Relaxed point defects in Ga2LiNaMg4Te8 (P-42m)

Each is one defect in a periodic cell, named by the atoms that it adds and removes. Nearby atoms may have rearranged, and its site needn't be the most stable one. Unless it was free, the lattice is the bulk crystal's, which may come from another functional.

Te in place of one Na atom (Ga8Li4Mg16Na3Te33, charge +3), relaxed in r2SCAN+rVV10:
64
Lattice="-13.1409 0 0 0 -13.1409 0 -6.5704 -6.5704 12.0968" pbc="T T T"
Te -9.841 -9.87 0.021
Na -3.289 -9.854 0
Ga -6.525 -13.189 0.23
Ga -13.186 -6.525 0.229
Te -11.724 -11.711 1.513
Te -8.001 -7.989 1.514
Te -5.116 -5.114 1.508
Te -1.449 -1.454 1.512
Te -5.047 -11.597 1.602
Te -1.525 -8.113 1.599
Te -11.596 -5.044 1.594
Te -8.121 -1.52 1.605
Mg -3.243 -13.128 3.088
Mg -3.324 -6.579 3.085
Mg -13.13 -3.253 3.085
Mg -6.586 -3.325 3.086
Mg -9.827 -13.151 3.168
Mg -6.557 -9.894 3.166
Mg -13.153 -9.811 3.165
Mg -9.903 -6.558 3.164
Te -4.834 -14.877 4.537
Te -14.882 -4.831 4.543
Te -11.433 -14.847 4.647
Te -14.832 -11.427 4.647
Te -4.868 -8.281 4.647
Te -8.286 -4.878 4.645
Te -8.32 -11.392 4.652
Te -11.399 -8.312 4.658
Li -6.549 -13.162 5.978
Ga -16.42 -9.851 6.042
Li -13.163 -6.549 5.989
Ga -9.857 -3.289 6.042
Ga -3.289 -3.28 5.964
Li -13.108 -13.116 6.12
Ga -9.855 -9.852 6.119
Li -6.596 -6.603 6.118
Te -14.889 -14.876 7.424
Te -8.268 -14.861 7.44
Te -4.852 -11.439 7.436
Te -11.449 -4.851 7.447
Te -4.833 -4.822 7.423
Te -14.86 -8.26 7.452
Te -11.396 -11.394 7.561
Te -8.316 -8.312 7.562
Mg -6.591 -16.486 8.93
Mg -13.124 -16.355 8.922
Mg -16.372 -13.12 8.928
Mg -16.496 -6.583 8.925
Mg -9.82 -13.17 8.997
Mg -6.541 -9.889 8.998
Mg -13.164 -9.816 9.004
Mg -9.897 -6.546 9.006
Te -8.102 -18.174 10.505
Te -11.62 -14.667 10.505
Te -7.945 -11.765 10.54
Te -14.678 -11.611 10.502
Te -18.184 -8.089 10.504
Te -14.601 -18.248 10.579
Te -18.239 -14.615 10.598
Te -11.748 -7.964 10.567
Ga -13.073 -13.06 11.896
Ga -6.651 -6.639 11.896
Na -9.835 -9.867 12.02
Na -16.427 -9.85 12.091

Te in place of one Na atom (Ga8Li4Mg16Na3Te33, charge -1), loosely relaxed in r2SCAN+rVV10:
64
Lattice="-13.1409 0 0 0 -13.1409 0 -6.5704 -6.5704 12.0968" pbc="T T T"
Na -3.251 -9.831 0.041
Ga -6.609 -6.6 0.028
Te -1.799 -1.795 1.346
Te -5.091 -11.596 1.547
Te -10.512 -10.55 1.47
Te -8.176 -8.16 1.456
Te -1.378 -8.064 1.515
Te -11.596 -5.057 1.54
Te -8.068 -1.399 1.51
Te -5.088 -5.106 1.57
Te -12.457 -12.495 1.853
Mg -3.208 -13.093 2.982
Mg -9.704 -12.834 3.006
Mg -12.815 -9.736 2.977
Mg -3.188 -6.562 3.04
Mg -13.1 -3.203 2.997
Mg -6.551 -3.208 3.025
Mg -6.607 -9.81 3.086
Mg -9.825 -6.588 3.081
Te -11.259 -14.8 4.527
Te -14.796 -11.262 4.507
Te -4.787 -14.809 4.558
Te -4.814 -8.248 4.58
Te -14.806 -4.79 4.579
Te -8.244 -4.818 4.576
Te -8.152 -11.377 4.826
Te -11.399 -8.153 4.801
Li -13.076 -13.08 5.934
Ga -16.377 -16.368 5.999
Ga -9.816 -16.398 6.007
Ga -16.396 -9.833 6.005
Li -6.535 -6.543 6.041
Li -6.494 -13.206 6.125
Ga -9.821 -9.801 6.104
Li -13.185 -6.483 6.157
Te -14.799 -14.797 7.401
Te -4.749 -11.468 7.434
Te -4.801 -4.786 7.426
Te -8.25 -14.904 7.511
Te -11.391 -11.384 7.522
Te -14.902 -8.253 7.51
Te -8.261 -8.256 7.531
Te -11.429 -4.735 7.454
Mg -6.513 -9.936 8.9
Mg -9.911 -6.511 8.931
Mg -13.169 -16.377 9.033
Mg -16.367 -13.16 9.041
Mg -9.826 -13.171 9.009
Mg -13.17 -9.821 9.013
Mg -16.377 -6.437 9.036
Mg -6.435 -16.373 9.069
Te -8.122 -18.175 10.436
Te -18.217 -8.089 10.382
Te -7.947 -11.718 10.473
Te -11.717 -7.945 10.476
Te -14.735 -18.012 10.615
Te -17.994 -14.721 10.632
Te -11.635 -14.619 10.567
Te -14.628 -11.609 10.582
Na -10.095 -10.096 11.715
Ga -6.888 -6.871 11.778
Ga -13.203 -19.571 12.033
Ga -19.562 -13.189 12.036
Na -16.444 -9.771 12.091

Te in place of one Na atom (Ga8Li4Mg16Na3Te33, charge +2, atomic moments summing to 0.6 μB), relaxed in r2SCAN+rVV10:
64
Lattice="-13.1409 0 0 0 -13.1409 0 -6.5704 -6.5704 12.0968" pbc="T T T"
Na -3.286 -9.855 0.004
Na -9.856 -3.282 0.004
Ga -13.151 -6.562 0.108
Ga -6.499 -13.212 0.176
Te -9.527 -10.182 0.328
Te -11.792 -11.775 1.529
Te -7.931 -7.918 1.529
Te -5.049 -5.022 1.501
Te -1.546 -1.518 1.51
Te -5.056 -11.61 1.594
Te -1.54 -8.062 1.566
Te -11.649 -5.032 1.565
Te -8.101 -1.514 1.596
Mg -9.861 -13.153 3.131
Mg -3.265 -13.14 3.105
Mg -6.559 -9.854 3.134
Mg -13.175 -9.801 3.087
Mg -9.911 -6.538 3.087
Mg -3.316 -6.545 3.082
Mg -13.167 -3.259 3.084
Mg -6.571 -3.31 3.101
Te -11.437 -14.861 4.638
Te -4.85 -14.866 4.601
Te -14.831 -11.407 4.62
Te -8.326 -11.389 4.611
Te -11.409 -8.304 4.595
Te -4.854 -8.274 4.638
Te -8.305 -4.88 4.621
Te -14.886 -4.829 4.601
Li -6.572 -13.139 6.01
Ga -16.415 -9.848 6.039
Li -13.153 -6.561 5.989
Ga -9.86 -3.293 6.04
Ga -3.294 -3.277 6.022
Li -13.132 -13.125 6.098
Ga -9.868 -9.843 6.062
Li -6.587 -6.578 6.1
Te -8.274 -14.88 7.454
Te -14.906 -14.849 7.469
Te -11.41 -11.389 7.505
Te -4.832 -11.432 7.452
Te -8.322 -8.3 7.505
Te -14.875 -8.248 7.463
Te -11.462 -4.839 7.456
Te -4.86 -4.806 7.472
Mg -13.109 -16.31 8.943
Mg -6.564 -16.421 9.028
Mg -9.826 -13.151 8.965
Mg -16.433 -13.145 9.026
Mg -6.561 -9.884 8.969
Mg -13.163 -9.818 8.983
Mg -16.543 -6.6 8.95
Mg -9.89 -6.544 8.981
Te -14.562 -18.287 10.549
Te -8.114 -18.192 10.5
Te -11.604 -14.627 10.525
Te -7.975 -11.739 10.498
Te -14.66 -11.596 10.499
Te -18.229 -8.104 10.53
Te -11.71 -7.997 10.528
Te -18.184 -14.669 10.667
Ga -13.044 -13.002 11.941
Na -9.828 -9.873 11.924
Ga -6.71 -6.664 11.948

Te in place of one Li atom (Ga8Li3Mg16Na4Te33, charge -1), loosely relaxed in r2SCAN+rVV10:
64
Lattice="-13.1409 0 0 0 -13.1409 0 -6.5704 -6.5704 12.0968" pbc="T T T"
Ga -6.53 -6.524 0.036
Na -3.252 -10 0.168
Na -9.977 -3.229 0.153
Te -11.554 -11.55 1.456
Te -8.079 -8.071 1.498
Te -1.448 -8.093 1.477
Te -8.072 -1.441 1.492
Te -1.448 -1.433 1.507
Te -5.097 -11.731 1.628
Te -11.713 -5.079 1.615
Te -5.033 -5.025 1.566
Mg -9.821 -13.075 3.032
Mg -6.592 -9.86 3.035
Mg -13.073 -9.815 3.039
Mg -9.856 -6.579 3.041
Mg -3.236 -6.612 2.966
Mg -6.605 -3.243 2.992
Mg -3.194 -13.119 3.118
Mg -13.122 -3.193 3.09
Te -11.328 -14.823 4.529
Te -14.815 -11.316 4.546
Te -4.847 -8.268 4.515
Te -14.885 -4.856 4.527
Te -8.273 -4.841 4.538
Te -4.879 -14.866 4.556
Te -8.284 -11.388 4.639
Te -11.386 -8.272 4.641
Ga -3.626 -3.616 5.823
Ga -3.254 -9.802 5.938
Li -6.742 -6.747 5.87
Ga -9.824 -3.251 5.946
Li -6.549 -13.125 6.086
Ga -9.872 -9.869 6.09
Li -13.138 -6.534 6.062
Te -13.81 -13.857 7.341
Te -4.744 -11.385 7.428
Te -5.124 -5.121 7.406
Te -11.393 -4.758 7.43
Te -8.299 -14.851 7.463
Te -11.457 -11.448 7.457
Te -14.857 -8.275 7.458
Te -8.296 -8.309 7.512
Te -15.733 -15.757 7.963
Mg -12.955 -16.12 8.93
Mg -16.097 -12.976 8.891
Mg -6.499 -16.344 8.988
Mg -9.865 -13.119 9.038
Mg -13.129 -9.853 9.024
Mg -6.478 -9.84 9.002
Mg -16.353 -6.494 8.997
Mg -9.828 -6.484 8.988
Te -18.173 -14.416 10.442
Te -14.441 -18.163 10.472
Te -8.019 -18.14 10.525
Te -8.056 -11.572 10.513
Te -18.154 -8.01 10.531
Te -11.585 -8.042 10.494
Te -14.626 -11.489 10.741
Te -11.479 -14.621 10.767
Na -16.392 -16.363 11.859
Ga -19.656 -19.641 12.062
Ga -6.576 -13.099 12.053
Na -9.828 -9.804 12.088
Ga -13.104 -6.577 12.052

Te in place of one Li atom (Ga8Li3Mg16Na4Te33, charge -3), loosely relaxed in r2SCAN+rVV10:
64
Lattice="-13.1409 0 0 0 -13.1409 0 -6.5704 -6.5704 12.0968" pbc="T T T"
Na -3.417 -9.977 0.043
Ga -0.184 -6.334 0.058
Na -9.979 -3.369 0.099
Na -3.253 -3.243 0.124
Ga -6.307 -0.173 0.078
Te -8.08 -8.077 1.428
Te -1.645 -8.014 1.424
Te -11.568 -11.547 1.454
Te -5.096 -5.082 1.502
Te -7.983 -1.612 1.456
Te -1.441 -1.426 1.519
Te -11.905 -4.904 1.74
Te -4.876 -11.895 1.769
Mg -9.651 -13.047 2.88
Mg -6.497 -9.921 2.905
Mg -13.081 -9.638 2.886
Mg -9.915 -6.484 2.905
Mg -3.359 -6.605 3.072
Mg -6.607 -3.362 3.106
Mg -2.912 -13.341 3.614
Mg -13.372 -2.922 3.595
Te -10.969 -14.892 4.377
Te -14.808 -10.98 4.491
Te -11.353 -8.214 4.543
Te -8.228 -11.348 4.555
Te -4.988 -8.258 4.565
Te -8.244 -5.015 4.593
Te -4.985 -14.962 4.67
Te -14.972 -4.989 4.656
Te -14.435 -14.462 5.733
Li -6.546 -13.124 6.027
Ga -9.869 -9.853 5.998
Ga -3.264 -9.653 5.978
Li -13.13 -6.555 6.016
Ga -9.673 -3.279 5.964
Li -6.627 -6.666 6.059
Ga -16.292 -16.292 6.155
Te -11.482 -11.473 7.238
Te -4.752 -11.349 7.406
Te -5.003 -5.003 7.407
Te -11.366 -4.757 7.399
Te -8.214 -14.869 7.525
Te -8.301 -8.308 7.464
Te -14.875 -8.182 7.552
Te -15.684 -15.707 8.799
Mg -9.856 -13.034 8.875
Mg -13.047 -9.849 8.883
Mg -13.066 -16.392 9.026
Mg -16.377 -13.081 8.999
Mg -6.479 -9.793 8.984
Mg -9.786 -6.479 8.965
Mg -6.384 -16.37 9.052
Mg -16.36 -6.343 9.086
Te -8.157 -11.461 10.445
Te -11.462 -8.136 10.44
Te -8.024 -18.128 10.54
Te -11.565 -14.569 10.493
Te -14.605 -11.544 10.501
Te -18.13 -8.007 10.545
Te -14.335 -18.322 10.744
Te -18.354 -14.34 10.683
Na -16.413 -16.376 11.781
Ga -13.145 -13.121 12.004
Ga -19.678 -19.67 12.067

Te in place of one Li atom (Ga8Li3Mg16Na4Te33, charge -2, atomic moments summing to 0.6 μB), loosely relaxed in r2SCAN+rVV10:
64
Lattice="-13.1409 0 0 0 -13.1409 0 -6.5704 -6.5704 12.0968" pbc="T T T"
Ga -6.536 -6.517 0.013
Na -9.916 -3.228 0.146
Na -3.237 -3.233 0.07
Na -3.283 -9.934 0.15
Te -11.519 -11.52 1.477
Te -8.077 -8.078 1.476
Te -1.493 -8.033 1.507
Te -8.004 -1.487 1.548
Te -5.026 -11.793 1.605
Te -11.76 -5.024 1.562
Te -5.039 -5.034 1.589
Te -1.421 -1.415 1.551
Mg -9.758 -13.056 3.039
Mg -6.562 -9.913 2.966
Mg -13.054 -9.749 3.031
Mg -9.905 -6.555 2.961
Mg -3.229 -6.552 3.058
Mg -6.53 -3.238 3.097
Mg -3.151 -13.115 3.194
Mg -13.113 -3.18 3.151
Te -11.268 -14.816 4.522
Te -14.797 -11.242 4.544
Te -4.846 -8.313 4.473
Te -8.32 -4.848 4.485
Te -8.239 -11.357 4.643
Te -11.361 -8.222 4.636
Te -14.875 -4.805 4.636
Te -4.807 -14.851 4.674
Li -6.818 -6.821 5.694
Ga -3.256 -9.782 5.97
Ga -3.603 -3.6 6.034
Ga -9.807 -3.259 5.964
Li -6.54 -13.096 6.117
Ga -9.846 -9.833 6.133
Li -13.11 -6.532 6.098
Te -13.92 -13.921 7.113
Te -11.511 -11.493 7.281
Te -5.274 -5.254 7.258
Te -8.271 -14.876 7.482
Te -4.726 -11.369 7.477
Te -14.888 -8.236 7.492
Te -8.25 -8.244 7.515
Te -11.382 -4.735 7.476
Te -15.933 -16.004 8.379
Mg -13.079 -16.037 8.804
Mg -16.04 -13.108 8.792
Mg -9.93 -13.102 8.941
Mg -13.124 -9.916 8.941
Mg -6.413 -16.404 8.953
Mg -6.467 -9.797 9.024
Mg -9.803 -6.469 9.024
Mg -16.405 -6.358 8.964
Te -14.374 -18.251 10.51
Te -18.249 -14.383 10.466
Te -8.139 -11.531 10.45
Te -11.54 -8.136 10.453
Te -8.002 -18.109 10.571
Te -18.121 -7.975 10.56
Te -11.537 -14.61 10.683
Te -14.638 -11.535 10.674
Na -16.371 -16.369 11.771
Ga -6.667 -13.05 12.023
Ga -13.042 -6.675 12.049
Ga -19.632 -19.621 12.093

Te in place of one Mg atom (Ga8Li4Mg15Na4Te33, charge +2), loosely relaxed in r2SCAN+rVV10:
64
Lattice="-13.1409 0 0 0 -13.1409 0 -6.5704 -6.5704 12.0968" pbc="T T T"
Na -9.856 -3.286 0.01
Na -3.277 -3.27 0.014
Te -11.534 -11.74 1.365
Te -1.576 -7.994 1.411
Te -5.1 -11.641 1.542
Te -8.032 -8.065 1.548
Te -11.651 -5.081 1.549
Te -5.061 -5.071 1.527
Te -8.067 -1.502 1.54
Te -1.487 -1.478 1.559
Mg -3.368 -13.195 3.006
Mg -9.779 -6.512 3
Mg -9.799 -13.203 3.139
Te -13.124 -9.864 3.059
Mg -6.57 -9.86 3.072
Mg -3.342 -6.5 3.148
Mg -13.139 -3.283 3.069
Mg -6.565 -3.293 3.067
Te -11.417 -14.886 4.613
Te -4.857 -14.87 4.624
Te -8.298 -11.407 4.616
Te -4.856 -8.289 4.612
Te -14.865 -4.817 4.612
Te -8.288 -4.844 4.62
Te -14.984 -11.514 4.76
Te -11.332 -8.167 4.76
Li -6.564 -6.555 6.047
Ga -9.849 -3.294 6.046
Ga -3.293 -16.414 6.051
Li -13.066 -13.225 6.117
Li -6.568 -13.149 6.051
Ga -9.801 -9.923 6.133
Ga -3.341 -9.751 6.135
Li -13.232 -6.488 6.114
Te -14.867 -14.873 7.481
Te -8.3 -14.867 7.46
Te -11.429 -11.413 7.504
Te -4.828 -11.418 7.481
Te -14.847 -8.282 7.515
Te -8.29 -8.278 7.483
Te -11.413 -4.852 7.463
Te -4.836 -4.848 7.464
Mg -13.137 -16.438 9.019
Mg -6.569 -16.429 8.965
Mg -9.859 -13.171 9.008
Mg -16.386 -13.131 9.023
Mg -6.582 -9.87 9.013
Mg -9.886 -6.576 9.022
Mg -16.431 -6.547 9.027
Mg -13.137 -9.855 9.074
Te -14.638 -18.22 10.549
Te -8.075 -18.201 10.504
Te -18.206 -14.646 10.498
Te -11.647 -14.635 10.537
Te -8.093 -11.651 10.545
Te -18.212 -8.088 10.535
Te -14.64 -11.64 10.572
Te -11.64 -8.063 10.568
Na -9.923 -16.498 12.024
Na -16.348 -16.339 12.026
Ga -19.614 -13.076 11.99
Ga -6.666 -6.641 11.983
Ga -13.127 -13.136 12.083
Ga -13.153 -6.575 12.09

Te in place of one Ga atom (Ga7Li4Mg16Na4Te33, charge +3), relaxed in r2SCAN+rVV10:
64
Lattice="-13.1409 0 0 0 -13.1409 0 -6.5704 -6.5704 12.0968" pbc="T T T"
Ga -0.179 -13 0.018
Ga -6.71 -6.365 0.02
Na -10.342 -2.961 0.011
Ga -13.109 -6.638 0.144
Na -3.427 -3.144 0.137
Te -11.551 -11.671 1.394
Te -8.008 -8.175 1.367
Te -5.09 -11.664 1.507
Te -8.107 -1.509 1.455
Te -1.52 -8.159 1.571
Te -5.064 -5.123 1.565
Te -1.428 -1.514 1.554
Te -11.609 -5.147 1.662
Mg -9.894 -13.203 3.011
Mg -3.22 -13.111 3.027
Mg -13.149 -10.015 2.959
Mg -6.477 -9.798 3.02
Mg -9.604 -6.55 2.953
Mg -6.601 -3.299 3.007
Mg -3.235 -6.593 3.107
Mg -13.121 -3.324 3.137
Te -11.411 -8.231 4.394
Te -4.843 -14.856 4.461
Te -11.371 -14.891 4.626
Te -14.78 -11.469 4.635
Te -8.286 -11.399 4.562
Te -4.801 -8.318 4.632
Te -8.202 -4.892 4.639
Te -14.882 -4.836 4.642
Ga -3.352 -16.376 5.968
Li -13.153 -13.269 6.048
Li -6.463 -13.231 6.015
Ga -16.359 -9.882 6.012
Ga -9.812 -3.333 6.012
Li -13.133 -6.554 6.072
Li -6.431 -6.547 6.059
Te -9.921 -9.782 6.166
Te -8.152 -14.966 7.397
Te -14.915 -14.884 7.425
Te -4.722 -11.55 7.39
Te -14.773 -8.389 7.464
Te -11.306 -4.913 7.472
Te -4.82 -4.801 7.451
Te -7.746 -8.206 8.009
Te -11.536 -11.998 8.055
Mg -13.2 -16.532 8.804
Mg -16.318 -6.531 8.832
Mg -6.55 -16.503 9.072
Mg -16.34 -13.159 9.072
Mg -9.326 -13.337 9.212
Mg -6.369 -10.375 9.185
Mg -13.249 -9.951 9.203
Mg -9.759 -6.484 9.189
Te -11.94 -14.158 10.074
Te -5.543 -7.783 10.074
Te -14.636 -18.207 10.497
Te -18.311 -14.536 10.472
Te -11.654 -8.061 10.47
Te -8.247 -17.94 10.758
Te -14.939 -11.452 10.779
Te -8.095 -11.595 10.883
Na -16.496 -16.365 11.866
Na -10.263 -16.069 12.047
Ga -13.155 -6.576 12.032

Te in place of one Ga atom (Ga7Li4Mg16Na4Te33, charge +2, atomic moments summing to 0.6 μB), loosely relaxed in r2SCAN+rVV10:
64
Lattice="-13.1409 0 0 0 -13.1409 0 -6.5704 -6.5704 12.0968" pbc="T T T"
Ga -13.107 -6.6 0.064
Na -3.333 -3.232 0.117
Te -11.598 -11.654 1.477
Te -5.048 -11.652 1.498
Te -8.045 -8.115 1.47
Te -8.057 -1.515 1.501
Te -1.447 -1.487 1.545
Te -1.514 -8.08 1.553
Te -11.634 -5.071 1.577
Te -5.077 -5.114 1.553
Mg -9.911 -13.242 2.984
Mg -3.241 -13.125 3.042
Mg -13.215 -9.975 2.957
Mg -6.468 -9.809 2.985
Mg -9.716 -6.5 2.955
Mg -6.579 -3.316 3.041
Mg -3.277 -6.581 3.097
Mg -13.143 -3.297 3.099
Te -11.562 -8.132 4.407
Te -4.831 -14.871 4.518
Te -8.173 -11.544 4.478
Te -11.393 -14.898 4.63
Te -14.823 -11.45 4.641
Te -4.824 -8.328 4.631
Te -8.252 -4.881 4.634
Te -14.892 -4.828 4.61
Ga -3.321 -16.391 6.017
Li -13.17 -13.25 6.04
Ga -16.4 -9.885 6.046
Li -6.458 -6.535 6.036
Ga -9.833 -3.323 6.042
Li -6.449 -13.258 6.073
Te -9.89 -9.805 6.057
Li -13.212 -6.496 6.103
Te -8.228 -14.917 7.44
Te -14.893 -14.882 7.47
Te -4.803 -11.483 7.457
Te -14.834 -8.338 7.468
Te -11.374 -4.883 7.482
Te -4.821 -4.821 7.475
Te -11.478 -11.637 7.727
Te -8.088 -8.23 7.702
Mg -13.168 -16.478 8.949
Mg -6.547 -16.462 9.049
Mg -16.364 -6.547 8.956
Mg -9.599 -13.253 9.129
Mg -16.393 -13.163 9.061
Mg -6.464 -10.083 9.129
Mg -13.229 -9.859 9.148
Mg -9.853 -6.495 9.151
Te -11.791 -14.458 10.355
Te -18.361 -7.93 10.381
Te -14.627 -18.218 10.539
Te -18.246 -14.613 10.545
Te -11.636 -8.085 10.551
Te -8.145 -18.076 10.655
Te -14.788 -11.552 10.672
Te -8.076 -11.627 10.714
Na -16.44 -16.406 12.007
Na -10.07 -16.205 12.025
Ga -6.645 -19.647 12.09
Ga -13.203 -13.048 12.095
Na -16.665 -9.652 12.076
Ga -13.137 -6.57 12.068

Na in place of one Te atom (Ga8Li4Mg16Na5Te31, charge +1), relaxed in r2SCAN+rVV10:
64
Lattice="-13.1409 0 0 0 -13.1409 0 -6.5704 -6.5704 12.0968" pbc="T T T"
Ga -6.487 -13.005 0.008
Ga -6.685 -6.625 0.087
Na -3.434 -3.432 0.119
Na -9.65 -3.057 0.375
Te -11.802 -5.12 1.19
Te -1.721 -8.342 1.445
Te -11.787 -11.64 1.518
Te -4.96 -11.466 1.473
Te -1.597 -1.514 1.467
Te -8.141 -8.175 1.581
Te -5.234 -5.16 1.777
Te -8.006 -1.097 1.759
Mg -9.983 -6.576 2.916
Mg -13.174 -3.293 2.912
Mg -3.323 -13.091 3.041
Mg -13.199 -9.844 3.141
Mg -3.302 -6.743 3.072
Mg -6.661 -3.098 3.083
Mg -6.631 -9.935 3.16
Mg -9.927 -12.825 3.303
Te -11.475 -14.868 4.501
Te -14.884 -4.869 4.473
Te -8.451 -4.783 4.458
Te -11.502 -8.179 4.563
Te -4.853 -14.81 4.657
Te -14.935 -11.421 4.674
Te -4.909 -8.375 4.768
Te -8.42 -11.093 4.937
Li -5.895 -5.761 4.934
Li -13.12 -13.103 6.017
Li -13.189 -6.52 5.979
Ga -16.358 -3.264 5.963
Ga -9.969 -3.282 5.99
Li -6.689 -13.038 6.116
Ga -16.403 -9.89 6.213
Ga -9.845 -9.23 6.551
Te -14.804 -14.901 7.441
Te -8.413 -14.894 7.442
Te -11.51 -11.26 7.438
Te -4.781 -4.875 7.382
Te -14.809 -8.299 7.52
Te -11.438 -4.88 7.474
Te -4.872 -11.406 7.688
Na -6.566 -7.938 7.692
Mg -10.062 -7.088 8.58
Mg -6.681 -16.564 8.848
Mg -10.006 -13.062 8.87
Mg -13.088 -16.403 9.049
Mg -16.43 -13.307 9.008
Mg -16.298 -6.531 9.02
Mg -13.259 -9.982 9.142
Te -8.059 -5.562 10.08
Mg -18.715 -10.789 10.362
Te -18.403 -14.76 10.452
Te -8.198 -11.675 10.512
Te -18.097 -8.093 10.538
Te -14.619 -18.131 10.576
Te -11.676 -14.535 10.569
Te -11.719 -8.148 10.6
Te -14.841 -11.688 10.703
Na -9.784 -16.683 11.519
Ga -6.889 -13.373 12.009
Ga -6.612 -6.654 12.033
Na -16.553 -16.434 12.079

Na in place of one Te atom (Ga8Li4Mg16Na5Te31, charge +3), relaxed in r2SCAN+rVV10:
64
Lattice="-13.1409 0 0 0 -13.1409 0 -6.5704 -6.5704 12.0968" pbc="T T T"
Ga -0.063 -6.617 0.024
Ga -6.624 -0.059 0.024
Na -10.033 -10.007 0.259
Na -3.066 -3.057 0.426
Te -5.087 -11.6 1.396
Te -8.048 -8.047 1.379
Te -11.601 -5.084 1.398
Te -5.082 -5.081 1.375
Te -1.496 -8.154 1.634
Te -8.148 -1.5 1.633
Te -1.003 -0.99 1.575
Mg -3.295 -13.025 2.903
Mg -6.525 -9.789 2.913
Mg -3.375 -6.559 2.919
Mg -9.794 -6.531 2.914
Mg -6.568 -3.388 2.926
Mg -13.02 -3.271 2.886
Na -11.636 -11.643 3.985
Mg -8.883 -14.027 4.249
Mg -14.034 -8.915 4.245
Te -14.866 -4.769 4.346
Te -4.801 -14.862 4.367
Te -8.385 -11.303 4.392
Te -11.31 -8.406 4.375
Te -4.806 -8.362 4.577
Te -8.376 -4.816 4.585
Te -11.505 -14.872 4.671
Te -14.89 -11.524 4.692
Li -12.926 -6.335 5.736
Li -6.331 -12.923 5.784
Li -6.605 -6.614 5.925
Ga -3.275 -3.268 5.857
Ga -3.378 -9.967 6.1
Ga -9.798 -9.794 6.061
Ga -9.985 -3.381 6.097
Li -13.243 -13.264 6.318
Te -8.306 -14.766 7.203
Te -14.741 -8.288 7.189
Te -4.85 -4.859 7.216
Te -11.385 -11.39 7.39
Te -14.979 -14.98 7.502
Te -8.283 -8.273 7.488
Te -11.521 -4.884 7.544
Te -4.873 -11.488 7.565
Mg -6.466 -16.339 8.72
Mg -16.336 -6.487 8.716
Mg -9.836 -13.103 8.967
Mg -6.685 -9.984 9.021
Mg -13.089 -9.827 8.96
Mg -9.986 -6.66 9.01
Mg -13.284 -16.493 9.11
Mg -16.473 -13.265 9.105
Te -8.106 -18.087 10.249
Te -18.106 -8.112 10.254
Te -11.643 -14.66 10.398
Te -14.648 -11.626 10.401
Te -14.794 -18.305 10.619
Te -18.299 -14.762 10.607
Te -8.192 -11.627 10.684
Te -11.625 -8.17 10.674
Ga -6.811 -6.801 11.368
Ga -13.13 -13.128 11.911
Na -9.828 -16.38 12.026
Na -16.379 -9.826 12.024

Na in place of one Te atom (Ga8Li4Mg16Na5Te31, charge +2, atomic moments summing to 0.5 μB), relaxed in r2SCAN+rVV10:
64
Lattice="-13.1409 0 0 0 -13.1409 0 -6.5704 -6.5704 12.0968" pbc="T T T"
Ga -6.498 -13.009 0.046
Ga -0.013 -0.112 0.013
Ga -6.715 -6.579 0.069
Na -3.371 -3.507 0.14
Na -9.614 -3.167 0.531
Te -11.823 -5.13 1.225
Te -4.901 -11.463 1.414
Te -1.731 -8.274 1.437
Te -11.784 -11.597 1.502
Te -8.159 -8.17 1.531
Te -1.612 -1.521 1.484
Te -5.267 -5.141 1.766
Te -7.993 -1.124 1.761
Mg -9.972 -6.578 2.886
Mg -13.206 -3.309 2.93
Mg -3.338 -13.098 3.05
Mg -6.602 -9.933 3.041
Mg -13.257 -9.847 3.089
Mg -3.344 -6.713 3.063
Mg -6.646 -3.093 3.11
Mg -9.991 -12.926 3.184
Te -8.479 -4.768 4.436
Te -11.515 -14.873 4.502
Te -11.541 -8.177 4.517
Te -14.903 -4.888 4.485
Te -4.85 -14.815 4.682
Te -14.925 -11.432 4.664
Te -8.358 -11.284 4.746
Te -4.921 -8.403 4.713
Li -5.974 -5.821 4.995
Li -13.158 -13.144 6.01
Li -13.233 -6.556 5.992
Ga -16.372 -3.294 5.978
Ga -9.967 -3.257 5.969
Li -6.662 -13.098 6.141
Ga -9.949 -9.621 6.129
Ga -16.407 -9.903 6.167
Te -14.849 -14.882 7.437
Te -8.423 -14.898 7.449
Te -11.539 -11.32 7.446
Te -4.791 -4.904 7.392
Te -11.538 -4.811 7.42
Te -14.86 -8.281 7.502
Te -4.915 -11.348 7.668
Na -6.203 -8.214 7.75
Mg -6.621 -16.5 8.827
Mg -9.968 -13.065 8.902
Mg -16.452 -13.256 8.975
Mg -13.116 -16.316 9.058
Mg -13.285 -9.924 9.104
Mg -16.296 -6.511 9.073
Mg -10.281 -6.479 9.177
Te -7.93 -18.622 10.152
Mg -18.6 -10.797 10.418
Te -18.377 -14.715 10.451
Te -8.132 -11.624 10.45
Te -14.566 -18.13 10.569
Te -11.68 -14.49 10.582
Te -14.863 -11.642 10.665
Te -11.735 -8.203 10.696
Te -18.003 -8.093 10.677
Na -9.714 -16.569 11.519
Na -16.538 -16.445 12.013
Ga -6.892 -13.341 11.981
